Relaxed surfaces of MoO2 (P63/mmc)

Miller indices refer to the conventional cell with roughly a = 2.8 Å, c = 9.8 Å. A slab's termination, or an adsorbate's site, needn't be the most stable one. Unless it was free, the lattice is the bulk crystal's, which may come from another functional.

A (0001) slab (4 Mo and 8 O atoms), relaxed in r2SCAN+D4:
12
Lattice="2.8039 0 0 -1.402 2.4283 0 0 0 32.015" pbc="T T F"
O 0 1.619 7.286
Mo 1.402 0.809 8.502
O 0 1.619 9.717
O 1.402 0.809 12.292
Mo 0 1.619 13.506
O 1.402 0.809 14.72
O 0 1.619 17.294
Mo 1.402 0.809 18.509
O 0 1.619 19.723
O 1.402 0.809 22.298
Mo 0 1.619 23.513
O 1.402 0.809 24.729
